Relaxed surfaces of Ge3Se5F2 (I-4)

Miller indices refer to the conventional cell with roughly a = 5.5 Å, c = 62.1 Å. A slab's termination, or an adsorbate's site, needn't be the most stable one. Unless it was free, the lattice is the bulk crystal's, which may come from another functional.

A (001) slab (8 F, 12 Ge and 20 Se atoms), relaxed in r2SCAN+rVV10 with the first 24 atoms held:
40
Lattice="5.5225 0 0 0 5.5225 0 0 0 43.6324" pbc="T T F"
Ge 0 2.761 12.852
Se 4.142 1.317 14.098
Se 1.38 4.206 14.098
Ge 2.761 2.761 15.343
Se 1.315 1.38 16.585
Se 4.208 4.143 16.585
Ge 2.761 0 17.829
Se 4.142 1.447 19.072
Se 1.381 4.076 19.072
Ge 0 0 20.315
Se 1.447 1.381 21.557
Se 4.076 4.142 21.557
Ge 0 2.761 22.8
Se 4.143 1.315 24.044
Se 1.38 4.208 24.044
Ge 2.761 2.761 25.287
Se 1.317 1.38 26.531
Se 4.206 4.142 26.531
Ge 2.761 0 27.778
Se 4.151 1.447 29.013
Se 1.371 4.076 29.013
Ge 0 0 30.267
Se 1.464 1.349 31.525
Se 4.058 4.174 31.525
F 1.888 1.076 6.896
F 3.635 4.446 6.896
Ge 2.761 0 7.911
Se 4.195 1.471 9.017
Se 1.327 4.052 9.017
Ge 0 0 10.309
Se 1.446 1.371 11.585
Se 4.077 4.152 11.585
Ge 0 2.761 32.683
F 4.458 1.865 33.7
F 1.065 3.657 33.7
F 1.731 0.946 34.709
F 3.792 4.577 34.709
Ge 2.761 0 35.661
F 3.696 1.016 36.631
F 1.827 4.507 36.631

A (001) slab (16 F, 24 Ge and 40 Se atoms), relaxed in r2SCAN+rVV10 with the first 43 atoms held:
80
Lattice="5.5225 0 0 0 5.5225 0 0 0 74.4578" pbc="T T F"
Se 1.447 1.381 21.557
Se 4.076 4.142 21.557
Ge 0 2.761 22.8
Se 4.143 1.315 24.044
Se 1.38 4.208 24.044
Ge 2.761 2.761 25.287
Se 1.317 1.38 26.531
Se 4.206 4.142 26.531
Ge 2.761 0 27.778
Se 4.151 1.447 29.013
Se 1.371 4.076 29.013
Ge 0 0 30.267
Se 1.464 1.349 31.525
Se 4.058 4.174 31.525
Ge 0 2.761 32.666
F 4.46 1.867 33.679
F 1.062 3.656 33.679
F 1.728 0.93 34.772
F 3.794 4.592 34.772
Ge 2.761 0 35.727
F 3.691 1.033 36.682
F 1.831 4.49 36.682
F 0.894 1.699 37.775
F 4.628 3.824 37.775
Ge 0 2.761 38.788
Se 4.11 1.297 39.929
Se 1.413 4.226 39.929
Ge 2.761 2.761 41.188
Se 1.315 1.39 42.442
Se 4.208 4.132 42.442
Ge 2.761 0 43.677
Se 4.141 1.445 44.924
Se 1.381 4.078 44.924
Ge 0 0 46.168
Se 1.447 1.381 47.411
Se 4.076 4.141 47.411
Ge 0 2.761 48.654
Se 4.142 1.314 49.897
Se 1.381 4.208 49.897
Ge 2.761 2.761 51.14
Se 1.314 1.381 52.383
Se 4.208 4.142 52.383
Ge 2.761 0 53.626
F 1.887 1.076 6.692
F 3.635 4.447 6.692
Ge 2.761 0 7.708
Se 4.196 1.472 8.811
Se 1.326 4.05 8.811
Ge 0 0 10.102
Se 1.448 1.365 11.383
Se 4.075 4.157 11.383
Ge 0 2.761 12.638
Se 4.144 1.322 13.917
Se 1.378 4.201 13.917
Ge 2.761 2.761 15.19
Se 1.32 1.38 16.464
Se 4.203 4.143 16.464
Ge 2.761 0 17.739
Se 4.144 1.443 19.009
Se 1.378 4.079 19.009
Ge 0 0 20.283
Se 4.136 1.441 54.91
Se 1.387 4.082 54.91
Ge 0 0 56.178
Se 1.44 1.382 57.453
Se 4.083 4.141 57.453
Ge 0 2.761 58.73
Se 4.132 1.317 59.993
Se 1.39 4.206 59.993
Ge 2.761 2.761 61.27
Se 1.295 1.415 62.548
Se 4.227 4.108 62.548
Ge 2.761 0 63.699
F 3.829 0.894 64.716
F 1.694 4.628 64.716
F 1.035 1.82 65.716
F 4.488 3.703 65.716
Ge 0 2.761 66.668
F 4.592 1.743 67.639
F 0.931 3.78 67.639
